Relaxed structures: P63/mmc Ti2AlN(0001) on P63/mmc InGaO3(0001)

8 cells of Ti2AlN(0001) on 6 of InGaO3(0001), with [11-20] along [01-10]; the film is strained by −3.3% and −3.3% in the plane and +2.0% along its normal. The learned potential PET-MAD placed the film on the substrate, for up to three pairs of terminations. DFT then relaxed up to 6 Å on each side of the interface, with the rest of the substrate held and the rest of the film rigid, and the same atoms of each slab alone.

The interface (16 Al, 18 Ga, 18 In, 16 N, 54 O and 32 Ti atoms), relaxed in r2SCAN+rVV10:
154
Lattice="-4.9823 -2.8765 0 4.9823 -8.6296 0 0 0 46.08" pbc="T T F"
O 1.264 -8.862 7.113
O -0.396 -5.986 7.113
O -2.057 -3.109 7.113
Ga 0.373 -7.459 7.814
Ga -1.288 -4.582 7.814
Ga -2.949 -1.706 7.814
O 0.043 -7.645 9.595
O -1.617 -4.769 9.595
O -3.278 -1.892 9.595
O 3.28 -7.694 9.678
O 1.619 -4.818 9.678
O -0.042 -1.941 9.678
In 3.279 -5.777 10.633
In 1.618 -2.9 10.633
In -0.042 -0.024 10.633
In 1.691 -8.611 10.79
In 0.03 -5.734 10.79
In -1.631 -2.858 10.79
O 0.01 -9.581 11.72
O -1.651 -6.705 11.72
O -3.312 -3.828 11.72
O 3.31 -9.593 11.797
O 1.65 -6.716 11.797
O -0.011 -3.84 11.797
Ga 0 -9.588 13.714
O 1.661 -8.629 13.714
Ga -1.661 -6.712 13.714
Ga 1.661 -6.712 13.714
O 0 -5.753 13.714
O 3.321 -5.753 13.714
Ga -3.322 -3.835 13.714
Ga 0 -3.835 13.714
O -1.661 -2.876 13.714
O 1.661 -2.876 13.714
Ga -1.661 -0.959 13.714
O 0 0 13.714
O 0 -9.588 15.67
O -1.661 -6.712 15.67
O 1.661 -6.712 15.67
O -3.322 -3.835 15.67
O 0 -3.835 15.67
O -1.661 -0.959 15.67
In 1.661 -8.629 16.721
In 0 -5.753 16.721
In 3.321 -5.753 16.721
In -1.661 -2.876 16.721
In 1.661 -2.876 16.721
In 0 0 16.721
O 0 -7.671 17.773
O 3.322 -7.671 17.773
O -1.661 -4.794 17.773
O 1.661 -4.794 17.773
O -3.321 -1.918 17.773
O 0 -1.918 17.773
O 1.661 -8.629 19.728
Ga 0 -7.671 19.728
Ga 3.322 -7.671 19.728
O 0 -5.753 19.728
O 3.321 -5.753 19.728
Ga -1.661 -4.794 19.728
Ga 1.661 -4.794 19.728
O -1.661 -2.876 19.728
O 1.661 -2.876 19.728
Ga -3.321 -1.918 19.728
Ga 0 -1.918 19.728
O 0 0 19.728
O -0.012 -7.696 21.649
O 1.633 -10.547 21.663
O 3.323 -7.665 21.735
O -1.774 -4.834 21.678
O 1.751 -4.73 21.688
O 0.082 -1.874 21.705
In 0.013 -5.679 22.462
In -1.592 -2.893 22.561
In 1.66 -8.629 22.677
In 3.277 -5.72 22.771
In -0.007 -0.041 22.768
In -3.281 -5.721 23.057
O -0.063 -9.589 23.75
O -0.002 -3.869 23.693
O 1.449 -6.713 23.81
O -1.411 -6.699 23.875
O -3.23 -3.615 23.91
O -1.794 -1.117 23.851
Ga 0.059 -6.524 25.194
Ga -2.578 -2.322 25.276
Ga 0.305 -9.444 25.545
O 3.212 -7.106 26.252
O -2.638 -5.751 26.395
O -0.119 -1.38 26.394
Ti 4.046 -8.52 27.369
Ti 1.595 -7.109 27.441
Ti -3.443 -4.293 27.444
Ti -0.978 -5.663 27.52
Ti 1.539 -4.234 27.489
Ti -0.928 -2.749 27.527
Ti 1.519 -10.014 27.619
Ti -0.981 -8.622 27.588
N 0.702 -8.55 28.742
N -1.795 -7.125 28.704
N 0.706 -5.707 28.701
N -1.781 -4.249 28.707
N -4.283 -2.822 28.701
N 0.729 -2.814 28.701
N -1.759 -1.362 28.705
N 3.183 -7.126 28.794
Ti -0.122 -10.009 29.934
Ti 2.365 -8.571 29.925
Ti -0.119 -7.12 29.904
Ti -2.613 -5.685 29.902
Ti 2.344 -5.68 29.927
Ti -0.123 -4.247 29.898
Ti -2.606 -2.819 29.913
Ti -0.115 -1.364 29.898
Al 1.536 -9.999 32.176
Al -0.955 -8.56 32.176
Al 4.028 -8.56 32.176
Al 1.536 -7.122 32.176
Al -0.955 -5.684 32.176
Al -3.446 -4.245 32.176
Al 1.536 -4.245 32.176
Al -0.955 -2.807 32.176
Ti -0.123 -10.001 34.413
Ti 2.368 -8.563 34.413
Ti -0.123 -7.125 34.413
Ti -2.615 -5.687 34.413
Ti 2.368 -5.687 34.413
Ti -0.123 -4.248 34.413
Ti -2.615 -2.81 34.413
Ti -0.124 -1.372 34.413
N 0.707 -8.564 35.61
N -1.784 -7.125 35.61
N 3.198 -7.125 35.61
N 0.707 -5.687 35.61
N -1.784 -4.249 35.61
N -4.275 -2.81 35.61
N 0.707 -2.81 35.61
N -1.784 -1.372 35.61
Ti 1.54 -10.003 36.806
Ti -0.952 -8.565 36.806
Ti 4.031 -8.565 36.806
Ti 1.54 -7.127 36.806
Ti -0.952 -5.688 36.806
Ti -3.443 -4.25 36.806
Ti 1.54 -4.25 36.806
Ti -0.952 -2.812 36.806
Al -0.117 -10.006 39.059
Al 2.374 -8.568 39.059
Al -0.117 -7.13 39.059
Al -2.608 -5.692 39.059
Al 2.374 -5.692 39.059
Al -0.117 -4.253 39.059
Al -2.608 -2.815 39.059
Al -0.117 -1.377 39.059

The strained slab of P63/mmc Ti2AlN(0001) alone (16 Al, 16 N and 32 Ti atoms), relaxed in r2SCAN+rVV10:
64
Lattice="-4.9823 -2.8765 0 4.9823 -8.6296 0 0 0 25.6" pbc="T T F"
Ti 1.547 -9.97 7.041
Ti -0.944 -8.532 7.041
Ti 4.038 -8.532 7.041
Ti 1.547 -7.094 7.041
Ti -0.944 -5.656 7.041
Ti -3.435 -4.217 7.041
Ti 1.547 -4.217 7.041
Ti -0.944 -2.779 7.041
N 0.718 -8.534 8.214
N -1.773 -7.096 8.214
N 3.209 -7.096 8.214
N 0.718 -5.657 8.214
N -1.773 -4.219 8.214
N -4.264 -2.781 8.214
N 0.718 -2.781 8.214
N -1.773 -1.343 8.214
Ti -0.112 -9.974 9.409
Ti 2.379 -8.535 9.409
Ti -0.112 -7.097 9.409
Ti -2.603 -5.659 9.409
Ti 2.379 -5.659 9.409
Ti -0.112 -4.22 9.409
Ti -2.603 -2.782 9.409
Ti -0.112 -1.344 9.409
Al 1.546 -9.968 11.679
Al -0.945 -8.53 11.679
Al 4.037 -8.529 11.679
Al 1.546 -7.091 11.679
Al -0.945 -5.653 11.679
Al -3.436 -4.215 11.679
Al 1.546 -4.215 11.679
Al -0.945 -2.776 11.679
Ti -0.114 -9.971 13.916
Ti 2.377 -8.532 13.916
Ti -0.114 -7.094 13.916
Ti -2.605 -5.656 13.916
Ti 2.377 -5.656 13.916
Ti -0.114 -4.218 13.916
Ti -2.605 -2.779 13.916
Ti -0.114 -1.341 13.916
N 0.717 -8.533 15.112
N -1.774 -7.094 15.112
N 3.208 -7.094 15.112
N 0.717 -5.656 15.112
N -1.774 -4.218 15.112
N -4.266 -2.78 15.112
N 0.717 -2.78 15.112
N -1.774 -1.341 15.112
Ti 1.549 -9.972 16.309
Ti -0.942 -8.534 16.309
Ti 4.04 -8.534 16.309
Ti 1.549 -7.096 16.309
Ti -0.942 -5.658 16.309
Ti -3.433 -4.219 16.309
Ti 1.549 -4.219 16.309
Ti -0.942 -2.781 16.309
Al -0.107 -9.976 18.561
Al 2.384 -8.537 18.561
Al -0.107 -7.099 18.561
Al -2.599 -5.661 18.561
Al 2.384 -5.661 18.561
Al -0.107 -4.223 18.561
Al -2.599 -2.784 18.561
Al -0.107 -1.346 18.561
